Relaxed structures from a DFT study of Sc on Rh's site at the antiphase boundary on (110) in RhAl (Pm-3m)

They can include metastable forms and reference structures, such as a clean host or a free molecule. Learned potentials proposed many of the starting structures, and made any amorphous part.

A guest at one site (Al66Rh65Sc), relaxed in r2SCAN:
132
Lattice="0 8.4251 0 -8.9361 0 0 -1.4894 0.828 23.3657" pbc="T T T"
Rh -8.933 1.663 0.916
Rh -5.955 1.664 0.916
Rh -2.976 1.665 0.916
Al -7.444 3.77 0.918
Al -4.467 3.771 0.916
Al -1.485 3.771 0.915
Rh -8.933 5.877 0.918
Rh -5.955 5.877 0.918
Rh -2.976 5.877 0.915
Al -7.444 7.983 0.921
Al -4.465 7.983 0.921
Al -1.486 7.983 0.92
Al -7.444 1.661 3.025
Al -4.467 1.66 3.023
Al -1.486 1.66 3.023
Rh -8.934 3.769 3.011
Rh -5.954 3.769 3.01
Rh -2.976 3.771 3.006
Al -7.444 5.876 3.027
Al -4.465 5.878 3.024
Al -1.488 5.878 3.024
Rh -8.933 7.981 3.016
Rh -5.956 7.982 3.016
Rh -2.976 7.982 3.014
Rh -8.937 1.659 5.107
Rh -5.954 1.659 5.107
Rh -2.977 1.656 5.104
Al -7.445 3.766 5.117
Al -4.449 3.767 5.108
Al -1.505 3.767 5.109
Rh -8.938 5.875 5.109
Rh -5.953 5.875 5.109
Rh -2.977 5.88 5.112
Al -7.445 7.981 5.135
Al -4.469 7.978 5.134
Al -1.485 7.978 5.135
Rh -8.966 3.75 7.152
Rh -5.926 3.752 7.152
Rh -2.979 3.755 7.189
Al -7.445 5.885 7.237
Rh -8.936 7.98 7.209
Rh -5.956 7.98 7.208
Rh -2.977 7.974 7.201
Al -7.444 1.641 7.253
Al -4.454 1.65 7.256
Al -1.5 1.65 7.256
Al -4.459 5.865 7.266
Al -1.496 5.865 7.265
Al -7.447 3.8 9.088
Rh -8.927 1.627 9.34
Rh -5.959 1.624 9.34
Rh -2.976 1.593 9.307
Rh -8.93 5.808 9.291
Rh -5.96 5.807 9.293
Rh -2.976 5.765 9.313
Al -4.478 3.707 9.393
Al -1.478 3.707 9.393
Al -7.446 7.946 9.402
Al -4.438 7.901 9.366
Al -1.517 7.901 9.367
Sc -7.443 2.469 11.473
Al -2.974 0.502 11.608
Al -2.973 4.603 11.613
Al -9.043 4.796 11.643
Al -5.84 4.795 11.643
Al -9.077 8.723 11.617
Al -5.808 8.723 11.618
Rh -4.564 2.578 11.719
Rh -1.388 2.578 11.721
Rh -7.442 6.782 11.701
Rh -4.396 6.777 11.718
Rh -1.554 6.777 11.719
Al -2.975 2.508 13.723
Rh -7.442 4.57 13.74
Al -8.925 6.726 13.746
Al -5.96 6.726 13.746
Rh -7.442 8.885 13.722
Al -8.983 2.512 13.831
Al -5.901 2.513 13.831
Rh -4.452 4.609 13.811
Rh -1.495 4.609 13.811
Al -2.974 6.721 13.78
Rh -4.452 8.83 13.813
Rh -1.495 8.83 13.814
Rh -7.442 2.497 15.886
Rh -4.452 2.499 15.912
Rh -1.495 2.499 15.913
Al -8.923 4.61 15.859
Al -5.962 4.61 15.859
Al -2.975 4.607 15.881
Rh -7.442 6.717 15.877
Rh -4.471 6.71 15.887
Rh -1.478 6.71 15.887
Al -8.923 8.816 15.858
Al -5.962 8.817 15.858
Al -2.975 8.816 15.881
Al -8.932 2.496 17.979
Al -5.954 2.496 17.978
Al -2.975 2.497 17.995
Rh -7.443 4.601 17.979
Rh -4.467 4.606 17.987
Rh -1.484 4.606 17.987
Al -8.93 6.71 17.975
Al -5.957 6.71 17.975
Al -2.975 6.709 17.975
Rh -7.443 8.819 17.982
Rh -4.466 8.812 17.986
Rh -1.484 8.812 17.986
Rh -7.443 2.496 20.085
Rh -4.466 2.495 20.085
Rh -1.484 2.495 20.084
Al -8.932 4.602 20.08
Al -5.955 4.602 20.08
Al -2.975 4.603 20.08
Rh -7.444 6.707 20.08
Rh -4.466 6.708 20.083
Rh -1.486 6.707 20.082
Al -8.932 8.813 20.08
Al -5.955 8.814 20.08
Al -2.975 8.812 20.08
Al -8.933 2.493 22.185
Al -5.955 2.493 22.185
Al -2.975 2.493 22.183
Rh -7.444 4.601 22.182
Rh -4.465 4.6 22.181
Rh -1.486 4.6 22.182
Al -8.933 6.706 22.183
Al -5.955 6.706 22.182
Al -2.975 6.706 22.182
Rh -7.444 8.811 22.183
Rh -4.465 8.813 22.183
Rh -1.486 8.812 22.182

A guest at one site (Al66Rh65Sc), relaxed in r2SCAN:
132
Lattice="0 8.4251 0 -8.9361 0 0 -1.4894 0.828 23.3657" pbc="T T T"
Rh -8.933 1.666 0.921
Rh -5.955 1.667 0.922
Rh -2.976 1.666 0.921
Al -7.444 3.772 0.925
Al -4.465 3.772 0.925
Al -1.486 3.772 0.925
Rh -8.933 5.878 0.921
Rh -5.954 5.878 0.922
Rh -2.976 5.878 0.922
Al -7.444 7.984 0.926
Al -4.465 7.984 0.926
Al -1.487 7.984 0.925
Al -7.444 1.665 3.028
Al -4.465 1.665 3.026
Al -1.486 1.665 3.026
Rh -8.934 3.772 3.016
Rh -5.954 3.772 3.016
Rh -2.976 3.771 3.015
Al -7.444 5.877 3.03
Al -4.466 5.877 3.03
Al -1.486 5.877 3.03
Rh -8.933 7.984 3.014
Rh -5.955 7.984 3.014
Rh -2.976 7.985 3.015
Rh -8.935 1.664 5.104
Rh -5.954 1.663 5.104
Rh -2.977 1.663 5.105
Al -7.444 3.77 5.133
Al -4.464 3.77 5.133
Al -1.488 3.77 5.133
Rh -8.934 5.875 5.109
Rh -5.956 5.876 5.108
Rh -2.976 5.876 5.107
Al -7.444 7.979 5.13
Al -4.468 7.979 5.129
Al -1.484 7.979 5.129
Al -7.444 1.653 7.233
Al -4.455 1.655 7.247
Al -1.495 1.654 7.247
Rh -8.934 3.763 7.186
Rh -5.955 3.764 7.185
Rh -2.976 3.762 7.191
Rh -8.933 7.969 7.185
Rh -5.956 7.968 7.185
Rh -2.977 7.968 7.18
Al -7.444 5.865 7.266
Al -4.467 5.861 7.26
Al -1.484 5.862 7.26
Rh -8.934 1.604 9.249
Rh -5.95 1.603 9.247
Rh -2.975 1.58 9.291
Rh -8.937 5.799 9.306
Rh -5.949 5.797 9.306
Rh -2.975 5.79 9.296
Al -4.443 7.906 9.332
Al -1.51 7.906 9.331
Al -7.444 3.707 9.355
Al -4.464 3.703 9.375
Al -1.488 3.704 9.375
Al -7.444 7.914 9.363
Al -9.049 0.468 11.429
Al -5.839 0.469 11.43
Al -2.974 0.46 11.621
Al -8.931 4.667 11.603
Al -5.953 4.666 11.604
Al -2.975 4.676 11.593
Rh -7.446 2.519 11.737
Rh -4.456 2.59 11.688
Rh -1.496 2.591 11.688
Rh -4.473 6.799 11.682
Rh -1.479 6.798 11.682
Rh -7.443 6.84 11.769
Al -2.975 2.459 13.729
Al -9.017 2.619 13.74
Al -5.87 2.618 13.74
Al -2.976 6.763 13.722
Sc -7.445 8.805 13.66
Rh -7.443 4.612 13.795
Rh -4.418 4.613 13.808
Rh -1.532 4.612 13.809
Al -9.026 6.596 13.755
Al -5.861 6.597 13.755
Rh -4.525 8.821 13.807
Rh -1.423 8.822 13.806
Al -2.976 8.816 15.847
Rh -7.444 2.468 15.856
Rh -4.456 2.496 15.897
Rh -1.494 2.496 15.897
Al -8.921 4.602 15.881
Al -5.966 4.602 15.881
Al -2.975 4.601 15.89
Rh -7.444 6.737 15.862
Rh -4.452 6.706 15.901
Rh -1.498 6.706 15.901
Al -8.985 8.815 15.954
Al -5.901 8.815 15.954
Al -8.925 2.5 17.975
Al -5.962 2.5 17.975
Al -2.976 2.497 17.984
Rh -7.444 4.602 18.003
Rh -4.468 4.599 17.991
Rh -1.483 4.599 17.991
Al -8.926 6.703 17.976
Al -5.961 6.703 17.976
Al -2.976 6.704 17.988
Rh -7.443 8.814 17.996
Rh -4.452 8.812 18.011
Rh -1.498 8.812 18.011
Rh -7.444 2.49 20.091
Rh -4.465 2.496 20.09
Rh -1.486 2.496 20.089
Al -8.932 4.6 20.09
Al -5.956 4.601 20.089
Al -2.976 4.6 20.087
Rh -7.444 6.711 20.092
Rh -4.466 6.704 20.09
Rh -1.486 6.704 20.09
Al -8.933 8.813 20.091
Al -5.954 8.813 20.09
Al -2.976 8.813 20.104
Al -8.933 2.494 22.189
Al -5.955 2.494 22.189
Al -2.976 2.495 22.188
Rh -7.444 4.6 22.189
Rh -4.466 4.6 22.189
Rh -1.487 4.6 22.189
Al -8.933 6.706 22.189
Al -5.955 6.707 22.19
Al -2.976 6.705 22.189
Rh -7.444 8.813 22.192
Rh -4.466 8.813 22.19
Rh -1.486 8.813 22.19

A guest at one site (Al66Rh65Sc), relaxed in r2SCAN:
132
Lattice="0 8.4251 0 -8.9361 0 0 -1.4894 0.828 23.3657" pbc="T T T"
Rh -8.932 1.666 0.929
Rh -5.955 1.666 0.93
Rh -2.977 1.666 0.929
Al -7.444 3.772 0.931
Al -4.466 3.772 0.931
Al -1.487 3.772 0.931
Rh -8.934 5.878 0.927
Rh -5.955 5.878 0.929
Rh -2.976 5.878 0.928
Al -7.444 7.984 0.932
Al -4.466 7.984 0.932
Al -1.487 7.983 0.932
Al -7.444 1.664 3.037
Al -4.466 1.665 3.037
Al -1.487 1.665 3.036
Rh -8.933 3.772 3.02
Rh -5.955 3.772 3.021
Rh -2.977 3.772 3.02
Al -7.445 5.877 3.036
Al -4.466 5.877 3.036
Al -1.486 5.877 3.036
Rh -8.934 7.984 3.021
Rh -5.955 7.985 3.022
Rh -2.976 7.984 3.021
Rh -8.934 1.663 5.111
Rh -5.956 1.663 5.111
Rh -2.976 1.664 5.111
Al -7.445 3.768 5.14
Al -4.467 3.768 5.138
Al -1.486 3.768 5.138
Rh -8.934 5.876 5.113
Rh -5.956 5.876 5.112
Rh -2.977 5.875 5.109
Al -7.445 7.98 5.141
Al -4.466 7.98 5.139
Al -1.487 7.98 5.139
Rh -8.934 3.757 7.191
Rh -5.956 3.757 7.191
Rh -2.977 3.76 7.188
Rh -8.934 7.97 7.192
Rh -5.956 7.97 7.192
Rh -2.976 7.969 7.187
Al -7.444 1.649 7.263
Al -4.467 1.65 7.259
Al -1.484 1.65 7.259
Al -7.444 5.863 7.265
Al -4.464 5.864 7.259
Al -1.487 5.864 7.26
Rh -8.931 1.577 9.291
Rh -5.955 1.577 9.291
Rh -2.974 1.571 9.278
Rh -8.937 5.79 9.29
Rh -5.948 5.79 9.289
Rh -2.975 5.799 9.289
Al -7.444 3.704 9.37
Al -4.462 3.705 9.358
Al -1.492 3.705 9.358
Al -7.444 7.911 9.371
Al -4.468 7.914 9.372
Al -1.485 7.915 9.372
Al -8.923 0.456 11.594
Al -5.961 0.456 11.594
Al -2.974 0.45 11.586
Rh -4.428 2.587 11.635
Rh -1.526 2.588 11.635
Al -8.931 4.676 11.593
Al -5.954 4.676 11.592
Al -2.975 4.691 11.585
Rh -7.445 2.587 11.655
Rh -7.445 6.783 11.674
Rh -4.473 6.8 11.679
Rh -1.478 6.801 11.679
Al -9.02 2.516 13.587
Al -5.867 2.517 13.588
Al -2.975 2.512 13.731
Al -8.919 6.725 13.704
Al -5.967 6.725 13.703
Al -2.975 6.727 13.701
Rh -7.442 4.587 13.827
Rh -4.451 4.625 13.777
Rh -1.497 4.624 13.777
Rh -4.455 8.825 13.782
Rh -1.493 8.826 13.783
Rh -7.442 8.862 13.835
Sc -7.444 2.488 15.822
Rh -4.518 2.495 15.885
Rh -1.43 2.495 15.886
Al -2.975 4.556 15.853
Al -9.008 4.71 15.857
Al -5.878 4.71 15.856
Rh -7.443 6.71 15.88
Rh -4.423 6.707 15.886
Rh -1.527 6.707 15.886
Al -9.013 8.705 15.864
Al -5.873 8.706 15.863
Al -2.975 8.862 15.854
Al -2.976 2.494 17.954
Rh -7.444 4.576 17.962
Rh -4.456 4.602 17.994
Rh -1.495 4.603 17.995
Al -8.919 6.706 17.989
Al -5.968 6.706 17.989
Al -2.975 6.705 17.99
Rh -7.444 8.837 17.964
Rh -4.454 8.806 17.998
Rh -1.497 8.806 17.998
Al -8.998 2.494 18.072
Al -5.889 2.493 18.072
Rh -7.443 2.493 20.102
Rh -4.449 2.492 20.115
Rh -1.501 2.492 20.116
Al -8.925 4.604 20.086
Al -5.962 4.604 20.085
Al -2.976 4.604 20.092
Rh -7.444 6.706 20.107
Rh -4.468 6.704 20.092
Rh -1.484 6.704 20.093
Al -8.926 8.806 20.087
Al -5.962 8.806 20.087
Al -2.976 8.806 20.094
Al -8.932 2.493 22.199
Al -5.955 2.493 22.199
Al -2.976 2.493 22.215
Rh -7.444 4.597 22.196
Rh -4.465 4.602 22.194
Rh -1.486 4.601 22.194
Al -8.932 6.705 22.198
Al -5.956 6.705 22.198
Al -2.976 6.705 22.194
Rh -7.444 8.814 22.197
Rh -4.466 8.809 22.195
Rh -1.486 8.809 22.195

A guest at one site (Al66Rh65Sc), relaxed in r2SCAN:
132
Lattice="0 8.4251 0 -8.9361 0 0 -1.4894 0.828 23.3657" pbc="T T T"
Rh -5.955 1.666 0.944
Al -7.437 3.778 0.934
Al -4.473 3.777 0.934
Al -1.487 3.779 0.941
Rh -8.93 5.879 0.935
Rh -5.955 5.879 0.945
Rh -2.98 5.879 0.935
Al -7.437 7.979 0.935
Al -4.473 7.979 0.934
Al -1.487 7.977 0.942
Rh -8.951 1.666 0.961
Rh -2.958 1.666 0.961
Rh -8.934 3.774 3.032
Rh -5.955 3.771 3.032
Rh -2.977 3.774 3.033
Al -7.444 5.877 3.05
Al -4.466 5.877 3.05
Al -1.487 5.877 3.046
Rh -8.934 7.982 3.033
Rh -5.955 7.985 3.032
Rh -2.977 7.982 3.033
Al -7.443 1.665 3.052
Al -4.467 1.665 3.051
Al -1.487 1.664 3.069
Rh -8.933 1.663 5.127
Rh -5.956 1.663 5.126
Rh -2.979 1.663 5.127
Rh -8.935 5.875 5.124
Rh -5.956 5.876 5.125
Rh -2.977 5.875 5.125
Al -7.445 3.768 5.152
Al -4.467 3.768 5.152
Al -1.487 3.768 5.153
Al -7.445 7.979 5.152
Al -4.467 7.979 5.152
Al -1.487 7.979 5.153
Rh -8.934 3.757 7.204
Rh -5.956 3.757 7.204
Rh -2.978 3.757 7.204
Rh -8.934 7.969 7.204
Rh -5.956 7.969 7.204
Rh -2.978 7.969 7.205
Al -7.444 1.65 7.276
Al -4.465 1.65 7.276
Al -1.487 1.65 7.274
Al -7.444 5.862 7.274
Al -4.466 5.862 7.274
Al -1.486 5.862 7.275
Rh -8.934 1.576 9.3
Rh -5.953 1.576 9.301
Rh -2.974 1.576 9.302
Rh -8.932 5.789 9.302
Rh -5.954 5.79 9.302
Rh -2.976 5.788 9.301
Al -7.445 3.699 9.383
Al -4.467 3.7 9.382
Al -1.487 3.701 9.382
Al -7.445 7.913 9.384
Al -4.466 7.912 9.385
Al -1.487 7.911 9.384
Al -8.931 0.46 11.598
Al -5.954 0.459 11.598
Al -2.974 0.459 11.598
Al -8.93 4.674 11.599
Al -5.955 4.675 11.599
Al -2.975 4.674 11.598
Rh -7.444 2.582 11.677
Rh -4.47 2.584 11.676
Rh -1.484 2.585 11.676
Rh -7.445 6.798 11.68
Rh -4.465 6.796 11.682
Rh -1.487 6.796 11.682
Al -8.931 2.51 13.704
Al -5.956 2.51 13.704
Al -2.975 2.511 13.686
Al -8.931 6.723 13.707
Al -5.955 6.723 13.706
Al -2.975 6.723 13.71
Rh -7.442 4.613 13.778
Rh -4.464 4.618 13.78
Rh -1.484 4.618 13.78
Rh -7.442 8.831 13.779
Rh -4.464 8.826 13.78
Rh -1.484 8.826 13.779
Rh -4.445 2.497 15.836
Rh -1.505 2.497 15.837
Al -8.924 4.611 15.838
Al -5.961 4.611 15.837
Al -2.974 4.613 15.832
Al -8.924 8.811 15.838
Al -5.961 8.811 15.838
Al -2.974 8.81 15.832
Rh -7.443 2.497 15.854
Rh -7.442 6.709 15.853
Rh -4.466 6.71 15.864
Rh -1.482 6.71 15.864
Al -9.007 2.495 17.844
Al -5.878 2.495 17.844
Al -8.917 6.708 17.937
Al -5.969 6.708 17.937
Al -2.974 6.708 17.938
Al -2.974 2.495 17.968
Rh -7.442 4.571 18
Rh -4.454 4.607 17.958
Rh -1.495 4.607 17.958
Rh -7.443 8.841 18.001
Rh -4.454 8.807 17.958
Rh -1.495 8.807 17.958
Sc -7.443 2.495 20.071
Rh -4.513 2.494 20.076
Rh -1.438 2.493 20.077
Al -2.975 4.557 20.072
Al -9.011 4.705 20.073
Al -5.876 4.706 20.073
Rh -7.444 6.706 20.076
Rh -4.425 6.706 20.076
Rh -1.525 6.707 20.076
Al -9.009 8.708 20.074
Al -5.877 8.708 20.073
Al -2.976 8.857 20.072
Al -2.977 2.494 22.172
Rh -7.445 4.573 22.159
Rh -4.456 4.606 22.198
Rh -1.497 4.606 22.199
Al -8.919 6.706 22.205
Al -5.969 6.706 22.205
Al -2.976 6.706 22.205
Rh -7.445 8.839 22.16
Rh -4.456 8.806 22.198
Rh -1.497 8.806 22.199
Al -9.009 2.493 22.297
Al -5.879 2.494 22.298

A guest at one site (Al66Rh65Sc), relaxed in r2SCAN:
132
Lattice="0 8.4251 0 -8.9361 0 0 -1.4894 0.828 23.3657" pbc="T T T"
Rh -5.956 1.638 0.895
Rh -8.944 1.673 0.937
Rh -2.967 1.672 0.937
Al -7.43 3.772 0.947
Al -4.48 3.772 0.947
Al -1.487 3.772 0.947
Rh -8.944 5.872 0.937
Rh -5.956 5.907 0.896
Rh -2.967 5.873 0.937
Al -1.488 7.985 0.915
Al -7.52 7.985 1.039
Al -4.389 7.985 1.04
Al -7.437 1.671 3.045
Al -4.473 1.67 3.045
Rh -8.93 3.772 3.034
Rh -5.955 3.772 3.044
Rh -2.98 3.772 3.034
Al -7.437 5.871 3.045
Al -4.473 5.872 3.045
Rh -5.955 7.985 3.043
Al -1.487 1.672 3.052
Al -1.487 5.869 3.052
Rh -8.952 7.984 3.061
Rh -2.958 7.984 3.06
Rh -8.934 1.665 5.129
Rh -5.956 1.661 5.129
Rh -2.977 1.665 5.13
Rh -8.934 5.873 5.13
Rh -5.956 5.877 5.13
Rh -2.977 5.873 5.129
Al -7.444 3.767 5.16
Al -4.467 3.767 5.16
Al -1.487 3.767 5.157
Al -7.443 7.98 5.162
Al -4.467 7.98 5.162
Al -1.487 7.979 5.18
Rh -8.935 3.756 7.209
Rh -5.956 3.756 7.21
Rh -2.977 3.757 7.21
Rh -8.932 7.969 7.213
Rh -5.955 7.969 7.213
Rh -2.979 7.969 7.213
Al -7.443 1.65 7.279
Al -4.466 1.65 7.28
Al -1.486 1.651 7.281
Al -7.443 5.862 7.28
Al -4.466 5.861 7.28
Al -1.486 5.861 7.281
Rh -8.931 1.576 9.307
Rh -5.954 1.577 9.307
Rh -2.975 1.576 9.308
Rh -8.932 5.788 9.307
Rh -5.953 5.788 9.308
Rh -2.975 5.788 9.308
Al -7.445 3.699 9.389
Al -4.466 3.699 9.39
Al -1.487 3.699 9.39
Al -7.444 7.911 9.393
Al -4.466 7.912 9.393
Al -1.487 7.912 9.39
Al -8.932 0.461 11.602
Al -5.954 0.461 11.602
Al -2.975 0.461 11.604
Al -8.932 4.674 11.604
Al -5.953 4.673 11.605
Al -2.975 4.673 11.605
Rh -7.445 2.584 11.686
Rh -4.466 2.584 11.687
Rh -1.487 2.584 11.686
Rh -7.445 6.796 11.687
Rh -4.467 6.796 11.687
Rh -1.487 6.796 11.686
Al -8.932 2.511 13.714
Al -5.955 2.511 13.714
Al -2.976 2.511 13.714
Al -8.932 6.722 13.715
Al -5.955 6.722 13.715
Al -2.976 6.722 13.714
Rh -7.442 4.616 13.784
Rh -4.464 4.616 13.785
Rh -1.485 4.616 13.785
Rh -7.443 8.828 13.782
Rh -4.466 8.828 13.782
Rh -1.483 8.828 13.781
Al -8.931 4.605 15.835
Al -5.954 4.605 15.835
Al -2.975 4.605 15.838
Al -8.931 8.818 15.832
Al -5.955 8.818 15.832
Al -2.975 8.818 15.815
Rh -7.443 2.495 15.865
Rh -4.464 2.499 15.865
Rh -1.485 2.499 15.865
Rh -7.443 6.711 15.865
Rh -4.464 6.708 15.865
Rh -1.485 6.708 15.865
Al -8.925 2.501 17.95
Al -5.961 2.501 17.949
Al -2.975 2.503 17.942
Al -8.925 6.702 17.95
Al -5.961 6.702 17.95
Al -2.975 6.7 17.943
Rh -4.447 8.813 17.934
Rh -1.504 8.813 17.934
Rh -7.443 4.601 17.951
Rh -4.468 4.6 17.961
Rh -1.482 4.601 17.961
Rh -7.443 8.813 17.951
Al -8.918 4.6 20.048
Al -5.968 4.6 20.048
Al -2.975 4.6 20.047
Al -9.009 8.813 19.955
Al -5.878 8.813 19.955
Rh -7.442 2.465 20.099
Rh -4.454 2.5 20.057
Rh -1.496 2.5 20.058
Rh -7.443 6.734 20.099
Rh -4.454 6.7 20.057
Rh -1.495 6.7 20.058
Al -2.974 8.813 20.08
Al -2.976 2.451 22.18
Al -9.011 2.598 22.18
Al -5.877 2.599 22.18
Rh -7.444 4.6 22.18
Rh -4.426 4.6 22.18
Rh -1.525 4.6 22.18
Al -9.011 6.602 22.181
Al -5.877 6.602 22.18
Al -2.976 6.75 22.18
Sc -7.444 8.813 22.18
Rh -4.512 8.813 22.179
Rh -1.439 8.813 22.181
